Relaxed structures: R-3m Ti5Al2C3(0001) on P-3m1 Ta2C(0001)

7 cells of Ti5Al2C3(0001) on 7 of Ta2C(0001), with [14-50] along [5-4-10]; the film is strained by +1.4% and +1.4% in the plane and −0.7% along its normal. The learned potential PET-MAD placed the film on the substrate, for up to three pairs of terminations. DFT then relaxed up to 6 Å on each side of the interface, with the rest of the substrate held and the rest of the film rigid, and the same atoms of each slab alone.

The interface (14 Al, 42 C, 42 Ta and 35 Ti atoms), relaxed in r2SCAN+rVV10:
133
Lattice="-1.5513 8.0609 0 -6.2052 -5.3739 0 0 0 43.2" pbc="T T F"
Ta -6.204 -1.787 7.304
Ta -3.101 -1.787 7.304
Ta -4.653 0.9 7.304
Ta -1.55 0.9 7.304
Ta -6.204 3.587 7.304
Ta -3.101 3.587 7.304
Ta -1.55 6.274 7.304
C -6.201 -5.37 8.57
C -4.649 -2.683 8.57
C -6.201 0.004 8.57
C -3.098 0.004 8.57
C -4.649 2.691 8.57
C -1.547 2.691 8.57
C -3.098 5.378 8.57
Ta -6.2 -3.579 9.816
Ta -4.649 -0.892 9.816
Ta -1.546 -0.892 9.816
Ta -6.2 1.795 9.816
Ta -3.098 1.795 9.816
Ta -4.649 4.482 9.816
Ta -1.546 4.482 9.816
Ta -6.205 -1.791 12.232
Ta -3.103 -1.791 12.232
Ta -4.654 0.896 12.232
Ta -1.551 0.896 12.232
Ta -6.205 3.583 12.232
Ta -3.103 3.583 12.232
Ta -1.551 6.269 12.232
C -4.654 -2.687 13.484
C -6.205 0 13.484
C -3.103 0 13.484
C 0 0 13.484
C -4.654 2.687 13.484
C -1.551 2.687 13.484
C -3.103 5.374 13.484
Ta -6.205 -3.583 14.736
Ta -4.654 -0.896 14.736
Ta -1.551 -0.896 14.736
Ta -6.205 1.791 14.736
Ta -3.103 1.791 14.736
Ta -4.654 4.478 14.736
Ta -1.551 4.478 14.736
Ta -6.222 -1.789 17.178
Ta -3.117 -1.79 17.177
Ta -4.666 0.893 17.18
Ta -1.562 0.902 17.18
Ta -6.216 3.578 17.171
Ta -3.119 3.582 17.195
Ta -1.571 6.267 17.17
C -4.65 -2.681 18.396
C -6.234 -0.023 18.41
C -3.132 0.014 18.412
C -0.009 0.004 18.417
C -4.676 2.671 18.44
C -1.55 2.681 18.433
C -3.133 5.397 18.43
Ta -1.595 -0.838 19.647
Ta -6.241 1.72 19.643
Ta -6.151 -3.573 19.654
Ta -4.674 -0.904 19.684
Ta -3.094 1.801 19.702
Ta -4.671 4.457 19.688
Ta -1.621 4.471 19.68
Ti -4.186 -2.568 22.218
Ti -6.591 -0.68 22.228
Ti -3.776 0.482 22.217
Ti -0.982 1.614 22.226
Ti -3.295 3.543 22.192
Ti -6.164 2.494 22.257
Ti -2.822 6.534 22.261
C -5.342 -3.973 23.288
C -4.855 -0.929 23.323
C -1.995 0.183 23.299
C -7.268 0.997 23.299
C -4.42 2.153 23.313
C -1.54 3.296 23.308
C -3.974 5.199 23.316
Ti -5.976 -2.341 24.587
Ti -3.089 -1.184 24.592
Ti -0.216 -0.035 24.587
Ti -5.528 0.744 24.592
Ti -2.657 1.883 24.585
Ti -5.078 3.815 24.591
Ti -2.196 4.943 24.587
C -4.201 -2.596 25.876
C -6.636 -0.672 25.878
C -3.753 0.475 25.875
C -0.875 1.626 25.875
C -6.194 2.398 25.875
C -3.312 3.546 25.871
C -2.864 6.62 25.878
Ti -5.31 -4.004 26.94
Ti -4.867 -0.933 26.94
Ti -1.986 0.219 26.94
Ti -7.305 0.986 26.94
Ti -4.424 2.138 26.94
Ti -1.543 3.289 26.94
Ti -3.981 5.209 26.94
Al -5.973 -2.341 29.215
Al -3.092 -1.189 29.215
Al -0.211 -0.038 29.215
Al -5.53 0.73 29.215
Al -2.649 1.881 29.215
Al -5.086 3.801 29.215
Al -2.205 4.952 29.215
Ti -5.308 -4.007 31.453
Ti -4.865 -0.937 31.453
Ti -1.984 0.215 31.453
Ti -7.303 0.983 31.453
Ti -4.422 2.134 31.453
Ti -1.541 3.286 31.453
Ti -3.978 5.205 31.453
C -4.2 -2.6 32.587
C -6.638 -0.681 32.587
C -3.757 0.47 32.587
C -0.876 1.622 32.587
C -6.195 2.39 32.587
C -3.314 3.541 32.587
C -2.87 6.612 32.587
Ti -5.973 -2.344 33.736
Ti -3.092 -1.193 33.736
Ti -0.211 -0.041 33.736
Ti -5.53 0.726 33.736
Ti -2.649 1.878 33.736
Ti -5.087 3.797 33.736
Ti -2.206 4.949 33.736
Al -5.301 -4.008 35.95
Al -4.857 -0.937 35.95
Al -1.976 0.215 35.95
Al -7.295 0.982 35.95
Al -4.414 2.134 35.95
Al -1.533 3.285 35.95
Al -3.971 5.205 35.95

The strained slab of R-3m Ti5Al2C3(0001) alone (14 Al, 21 C and 35 Ti atoms), relaxed in r2SCAN+rVV10:
70
Lattice="-1.5513 8.0609 0 -6.2052 -5.3739 0 0 0 26.88" pbc="T T F"
Ti -4.231 -2.581 6.598
Ti -6.669 -0.661 6.598
Ti -3.788 0.49 6.598
Ti -0.907 1.642 6.598
Ti -6.225 2.409 6.598
Ti -3.344 3.561 6.598
Ti -2.901 6.632 6.598
C -5.346 -3.993 7.593
C -4.902 -0.923 7.593
C -2.021 0.229 7.593
C -7.34 0.997 7.593
C -4.459 2.148 7.594
C -1.578 3.3 7.593
C -4.016 5.219 7.594
Ti -6.01 -2.331 8.922
Ti -3.129 -1.179 8.922
Ti -0.248 -0.028 8.922
Ti -5.566 0.74 8.922
Ti -2.685 1.892 8.922
Ti -5.123 3.811 8.922
Ti -2.242 4.963 8.922
C -4.235 -2.587 10.194
C -6.673 -0.668 10.194
C -3.792 0.484 10.194
C -0.91 1.635 10.194
C -6.229 2.403 10.194
C -3.348 3.554 10.194
C -2.905 6.625 10.194
Ti -5.346 -3.997 11.254
Ti -4.902 -0.927 11.254
Ti -2.021 0.225 11.254
Ti -7.34 0.993 11.254
Ti -4.459 2.144 11.254
Ti -1.578 3.296 11.254
Ti -4.016 5.215 11.254
Al -6.008 -2.335 13.53
Al -3.127 -1.183 13.53
Al -0.246 -0.031 13.53
Al -5.565 0.736 13.53
Al -2.684 1.888 13.53
Al -5.122 3.807 13.53
Al -2.241 4.959 13.53
Ti -5.344 -4.001 15.768
Ti -4.9 -0.93 15.768
Ti -2.019 0.221 15.768
Ti -7.338 0.989 15.768
Ti -4.457 2.141 15.768
Ti -1.576 3.292 15.768
Ti -4.014 5.211 15.768
C -4.236 -2.594 16.901
C -6.673 -0.675 16.901
C -3.792 0.477 16.901
C -0.911 1.628 16.901
C -6.23 2.396 16.901
C -3.349 3.548 16.901
C -2.906 6.618 16.901
Ti -6.009 -2.338 18.051
Ti -3.128 -1.186 18.051
Ti -0.247 -0.035 18.051
Ti -5.565 0.733 18.051
Ti -2.684 1.884 18.051
Ti -5.122 3.804 18.051
Ti -2.241 4.955 18.051
Al -5.336 -4.001 20.264
Al -4.893 -0.931 20.264
Al -2.012 0.221 20.264
Al -7.331 0.989 20.264
Al -4.45 2.14 20.264
Al -1.569 3.292 20.264
Al -4.006 5.211 20.264

The interface (14 Al, 42 C, 42 Ta and 35 Ti atoms), relaxed in r2SCAN+rVV10:
133
Lattice="-1.5513 8.0609 0 -6.2052 -5.3739 0 0 0 43.2" pbc="T T F"
Ta -6.204 -1.787 7.447
Ta -3.101 -1.787 7.447
Ta -4.653 0.9 7.447
Ta -1.55 0.9 7.447
Ta -6.204 3.587 7.447
Ta -3.101 3.587 7.447
Ta -1.55 6.274 7.447
C -6.201 -5.37 8.714
C -4.649 -2.683 8.714
C -6.201 0.004 8.714
C -3.098 0.004 8.714
C -4.649 2.691 8.714
C -1.547 2.691 8.714
C -3.098 5.378 8.714
Ta -6.2 -3.579 9.959
Ta -4.649 -0.892 9.959
Ta -1.546 -0.892 9.959
Ta -6.2 1.795 9.959
Ta -3.098 1.795 9.959
Ta -4.649 4.482 9.959
Ta -1.546 4.482 9.959
Ta -6.205 -1.791 12.375
Ta -3.103 -1.791 12.375
Ta -4.654 0.896 12.375
Ta -1.551 0.896 12.375
Ta -6.205 3.583 12.375
Ta -3.103 3.583 12.375
Ta -1.551 6.269 12.375
C -4.654 -2.687 13.627
C -6.205 0 13.627
C -3.103 0 13.627
C 0 0 13.627
C -4.654 2.687 13.627
C -1.551 2.687 13.627
C -3.103 5.374 13.627
Ta -6.205 -3.583 14.879
Ta -4.654 -0.896 14.879
Ta -1.551 -0.896 14.879
Ta -6.205 1.791 14.879
Ta -3.103 1.791 14.879
Ta -4.654 4.478 14.879
Ta -1.551 4.478 14.879
Ta -6.214 -1.776 17.329
Ta -3.106 -1.784 17.311
Ta -4.662 0.889 17.326
Ta -1.554 0.901 17.316
Ta -6.208 3.585 17.312
Ta -3.099 3.587 17.311
Ta -1.54 6.277 17.327
C -4.668 -2.695 18.535
C -4.639 2.689 18.536
C -3.112 5.392 18.533
C -6.206 0.004 18.623
C -3.107 -0.027 18.565
C -7.732 2.703 18.562
C -1.577 2.708 18.562
Ta -6.249 -3.547 19.796
Ta -4.641 -0.962 19.843
Ta -1.493 -0.885 19.799
Ta -3.112 1.737 19.797
Ta -6.152 1.827 19.839
Ta -4.658 4.477 19.769
Ta -1.617 4.504 19.841
Al -4.77 -3.772 22.055
Al -2.425 -2.037 22.054
Al -6.561 -1.706 22.089
Al -4.601 0.601 22.077
Al -1.547 0.887 22.068
Al -3.635 3.129 22.053
Al -1.293 6.474 22.079
Ti -6.595 -3.149 24.392
Ti -3.818 -1.932 24.372
Ti -0.931 -0.793 24.395
Ti -6.184 -0.022 24.429
Ti -3.275 1.185 24.39
Ti -5.713 2.975 24.357
Ti -2.803 4.263 24.363
C -5.952 -4.784 25.509
C -5.532 -1.693 25.544
C -2.673 -0.529 25.509
C -5.066 1.381 25.544
C -2.178 2.563 25.508
C -4.635 4.455 25.461
C -1.753 5.625 25.545
Ti -4.841 -3.365 26.644
Ti -3.962 2.815 26.641
Ti -3.547 5.862 26.646
Ti -4.409 -0.273 26.661
Ti -1.536 0.875 26.654
Ti -6.855 1.646 26.662
Ti -1.091 3.94 26.662
Al -6.62 -3.098 28.915
Al -3.739 -1.947 28.915
Al -6.177 -0.027 28.915
Al -3.296 1.124 28.915
Al -5.733 3.044 28.915
Al -2.852 4.195 28.915
Al -2.409 7.266 28.915
Ti -4.85 -3.354 31.191
Ti -4.406 -0.284 31.191
Ti -1.525 0.868 31.191
Ti -6.844 1.636 31.191
Ti -3.963 2.787 31.191
Ti -1.082 3.939 31.191
Ti -3.52 5.858 31.191
C -5.957 -4.762 32.251
C -5.514 -1.691 32.251
C -2.633 -0.54 32.251
C -5.071 1.379 32.251
C -2.19 2.531 32.251
C -4.627 4.45 32.251
C -1.746 5.602 32.251
Ti -6.623 -3.099 33.514
Ti -3.742 -1.947 33.514
Ti -6.18 -0.028 33.514
Ti -3.299 1.124 33.514
Ti -5.737 3.043 33.514
Ti -2.856 4.194 33.514
Ti -2.412 7.265 33.514
C -4.849 -3.355 34.841
C -4.406 -0.284 34.841
C -1.525 0.867 34.841
C -6.844 1.635 34.841
C -3.963 2.786 34.841
C -1.082 3.938 34.841
C -3.52 5.857 34.841
Ti -5.959 -4.762 35.827
Ti -5.515 -1.691 35.827
Ti -2.634 -0.54 35.827
Ti -5.072 1.38 35.827
Ti -2.191 2.531 35.827
Ti -4.629 4.45 35.827
Ti -1.748 5.602 35.827

The strained slab of R-3m Ti5Al2C3(0001) alone (14 Al, 21 C and 35 Ti atoms), relaxed in r2SCAN+rVV10:
70
Lattice="-1.5513 8.0609 0 -6.2052 -5.3739 0 0 0 26.88" pbc="T T F"
Al -4.869 -3.328 6.612
Al -4.426 -0.257 6.612
Al -1.545 0.894 6.612
Al -6.863 1.662 6.612
Al -3.982 2.813 6.612
Al -1.101 3.965 6.612
Al -3.539 5.884 6.612
Ti -6.639 -3.08 8.811
Ti -3.758 -1.929 8.811
Ti -6.195 -0.01 8.811
Ti -3.314 1.142 8.811
Ti -5.752 3.061 8.811
Ti -2.871 4.213 8.811
Ti -2.428 7.283 8.811
C -5.974 -4.741 9.965
C -5.531 -1.67 9.965
C -2.65 -0.519 9.965
C -5.088 1.401 9.965
C -2.206 2.552 9.965
C -4.644 4.471 9.965
C -1.763 5.623 9.965
Ti -4.866 -3.33 11.087
Ti -4.423 -0.26 11.087
Ti -1.542 0.892 11.087
Ti -6.86 1.66 11.087
Ti -3.979 2.811 11.087
Ti -1.098 3.963 11.087
Ti -3.536 5.882 11.087
Al -6.637 -3.079 13.351
Al -3.756 -1.928 13.351
Al -6.194 -0.008 13.351
Al -3.313 1.143 13.351
Al -5.75 3.062 13.351
Al -2.869 4.214 13.351
Al -2.426 7.285 13.351
Ti -4.867 -3.336 15.627
Ti -4.423 -0.265 15.627
Ti -1.542 0.887 15.627
Ti -6.861 1.654 15.627
Ti -3.98 2.806 15.627
Ti -1.099 3.958 15.627
Ti -3.537 5.877 15.627
C -5.974 -4.743 16.687
C -5.531 -1.673 16.687
C -2.65 -0.521 16.687
C -5.088 1.398 16.687
C -2.207 2.55 16.687
C -4.644 4.469 16.687
C -1.763 5.621 16.687
Ti -6.64 -3.08 17.95
Ti -3.759 -1.928 17.95
Ti -6.197 -0.009 17.95
Ti -3.316 1.142 17.95
Ti -5.754 3.062 17.95
Ti -2.873 4.213 17.95
Ti -2.429 7.284 17.95
C -4.866 -3.336 19.277
C -4.423 -0.266 19.277
C -1.542 0.886 19.277
C -6.861 1.654 19.277
C -3.98 2.805 19.277
C -1.099 3.957 19.277
C -3.537 5.876 19.277
Ti -5.976 -4.743 20.263
Ti -5.532 -1.672 20.263
Ti -2.651 -0.521 20.263
Ti -5.089 1.398 20.263
Ti -2.208 2.55 20.263
Ti -4.646 4.469 20.263
Ti -1.765 5.621 20.263

The interface (14 Al, 42 C, 42 Ta and 35 Ti atoms), relaxed in r2SCAN+rVV10:
133
Lattice="-1.5513 8.0609 0 -6.2052 -5.3739 0 0 0 43.2" pbc="T T F"
Ta -6.204 -1.787 7.414
Ta -3.101 -1.787 7.414
Ta -4.653 0.9 7.414
Ta -1.55 0.9 7.414
Ta -6.204 3.587 7.414
Ta -3.101 3.587 7.414
Ta -1.55 6.274 7.414
C -6.201 -5.37 8.681
C -4.649 -2.683 8.681
C -6.201 0.004 8.681
C -3.098 0.004 8.681
C -4.649 2.691 8.681
C -1.547 2.691 8.681
C -3.098 5.378 8.681
Ta -6.2 -3.579 9.927
Ta -4.649 -0.892 9.927
Ta -1.546 -0.892 9.927
Ta -6.2 1.795 9.927
Ta -3.098 1.795 9.927
Ta -4.649 4.482 9.927
Ta -1.546 4.482 9.927
Ta -6.205 -1.791 12.342
Ta -3.103 -1.791 12.342
Ta -4.654 0.896 12.342
Ta -1.551 0.896 12.342
Ta -6.205 3.583 12.342
Ta -3.103 3.583 12.342
Ta -1.551 6.269 12.342
C -4.654 -2.687 13.594
C -6.205 0 13.594
C -3.103 0 13.594
C 0 0 13.594
C -4.654 2.687 13.594
C -1.551 2.687 13.594
C -3.103 5.374 13.594
Ta -6.205 -3.583 14.847
Ta -4.654 -0.896 14.847
Ta -1.551 -0.896 14.847
Ta -6.205 1.791 14.847
Ta -3.103 1.791 14.847
Ta -4.654 4.478 14.847
Ta -1.551 4.478 14.847
Ta -6.201 -1.788 17.279
Ta -3.11 -1.778 17.296
Ta -4.643 0.902 17.293
Ta -1.559 0.887 17.293
Ta -6.206 3.587 17.282
Ta -3.103 3.583 17.28
Ta -1.554 6.275 17.279
C -4.679 -2.667 18.53
C -6.214 0.016 18.502
C -4.627 2.7 18.53
C -1.536 2.687 18.504
C -3.114 5.363 18.503
C -1.555 8.034 18.53
C -3.104 0.002 18.587
Ta -1.552 4.474 19.741
Ta -6.215 -3.638 19.764
Ta -1.536 -0.964 19.809
Ta -4.716 -0.872 19.806
Ta -6.149 1.801 19.764
Ta -3.048 1.82 19.806
Ta -4.696 4.511 19.762
Al -6.74 -2.249 22.025
Al -7.119 0.686 22.019
Al -4.417 1.097 22.044
Al -6.207 3.579 22.036
Al -3.223 4.279 22.025
Al -3.445 -1.701 22.053
Al -1.487 0.581 22.05
Ti -6.395 -4.191 24.378
Ti -5.931 -1.114 24.359
Ti -3.1 -0.015 24.409
Ti -5.595 1.898 24.379
Ti -2.628 2.985 24.355
Ti -5.062 4.924 24.378
Ti -2.274 6.129 24.364
C -5.294 -2.801 25.424
C -7.337 2.165 25.425
C -4.409 3.285 25.423
C -1.543 4.46 25.387
C -2.441 -1.684 25.452
C -4.866 0.257 25.456
C -1.973 1.385 25.456
Ti -4.201 -1.426 26.721
Ti -1.319 -0.264 26.72
Ti -6.653 0.499 26.717
Ti -3.766 1.652 26.72
Ti -0.87 2.812 26.715
Ti -6.197 3.569 26.725
Ti -3.31 4.708 26.715
C -6.42 -4.234 28.003
C -5.977 -1.163 28.003
C -3.096 -0.012 28.003
C -5.533 1.907 28.003
C -2.652 3.059 28.003
C -5.09 4.978 28.003
C -2.209 6.13 28.003
Ti -5.312 -2.827 29.065
Ti -2.431 -1.676 29.065
Ti -4.869 0.244 29.065
Ti -1.988 1.395 29.065
Ti -7.307 2.163 29.065
Ti -4.426 3.314 29.065
Ti -1.545 4.466 29.065
Al -4.203 -1.418 31.341
Al -1.322 -0.267 31.341
Al -6.64 0.501 31.341
Al -3.759 1.653 31.341
Al -0.878 2.804 31.341
Al -6.197 3.572 31.341
Al -3.316 4.723 31.341
Ti -5.308 -2.83 33.587
Ti -2.427 -1.678 33.587
Ti -4.865 0.241 33.587
Ti -1.984 1.393 33.587
Ti -7.303 2.16 33.587
Ti -4.422 3.312 33.587
Ti -1.541 4.463 33.587
C -6.416 -4.237 34.725
C -5.973 -1.166 34.725
C -3.092 -0.015 34.725
C -5.53 1.904 34.725
C -2.649 3.056 34.725
C -5.086 4.975 34.725
C -2.205 6.127 34.725
Ti -4.199 -1.423 35.843
Ti -1.318 -0.271 35.843
Ti -6.636 0.496 35.843
Ti -3.755 1.648 35.843
Ti -0.874 2.8 35.843
Ti -6.193 3.567 35.843
Ti -3.312 4.719 35.843

The strained slab of R-3m Ti5Al2C3(0001) alone (14 Al, 21 C and 35 Ti atoms), relaxed in r2SCAN+rVV10:
70
Lattice="-1.5513 8.0609 0 -6.2052 -5.3739 0 0 0 26.88" pbc="T T F"
Al -4.212 -1.41 6.588
Al -1.331 -0.259 6.588
Al -6.65 0.509 6.588
Al -3.769 1.66 6.588
Al -0.888 2.812 6.588
Al -6.206 3.58 6.588
Al -3.325 4.731 6.588
Ti -5.983 -1.167 8.805
Ti -3.102 -0.015 8.805
Ti -0.221 1.137 8.805
Ti -5.54 1.904 8.805
Ti -2.659 3.056 8.805
Ti -5.096 4.975 8.805
Ti -2.215 6.127 8.805
C -5.312 -2.822 9.885
C -2.431 -1.67 9.885
C -4.869 0.249 9.885
C -1.988 1.401 9.885
C -7.307 2.168 9.885
C -4.426 3.32 9.885
C -1.545 4.472 9.885
Ti -4.207 -1.413 11.16
Ti -1.326 -0.261 11.16
Ti -6.644 0.506 11.16
Ti -3.763 1.658 11.16
Ti -0.882 2.809 11.16
Ti -6.201 3.577 11.16
Ti -3.32 4.729 11.16
C -5.982 -1.157 12.45
C -3.101 -0.005 12.45
C -0.22 1.146 12.45
C -5.539 1.914 12.45
C -2.658 3.066 12.45
C -5.096 4.985 12.45
C -2.215 6.136 12.45
Ti -5.318 -2.821 13.513
Ti -2.437 -1.669 13.513
Ti -4.875 0.25 13.513
Ti -1.994 1.402 13.513
Ti -7.312 2.169 13.513
Ti -4.431 3.321 13.513
Ti -1.55 4.472 13.513
Al -4.208 -1.412 15.789
Al -1.327 -0.26 15.789
Al -6.646 0.508 15.789
Al -3.765 1.659 15.789
Al -0.884 2.811 15.789
Al -6.203 3.578 15.789
Al -3.322 4.73 15.789
Ti -5.314 -2.823 18.034
Ti -2.433 -1.672 18.034
Ti -4.871 0.248 18.034
Ti -1.99 1.399 18.034
Ti -7.308 2.167 18.034
Ti -4.427 3.318 18.034
Ti -1.546 4.47 18.034
C -6.422 -4.231 19.172
C -5.979 -1.16 19.172
C -3.098 -0.008 19.172
C -5.535 1.911 19.172
C -2.654 3.063 19.172
C -5.092 4.982 19.172
C -2.211 6.133 19.172
Ti -4.204 -1.416 20.291
Ti -1.323 -0.265 20.291
Ti -6.642 0.503 20.291
Ti -3.761 1.655 20.291
Ti -0.88 2.806 20.291
Ti -6.199 3.574 20.291
Ti -3.318 4.725 20.291
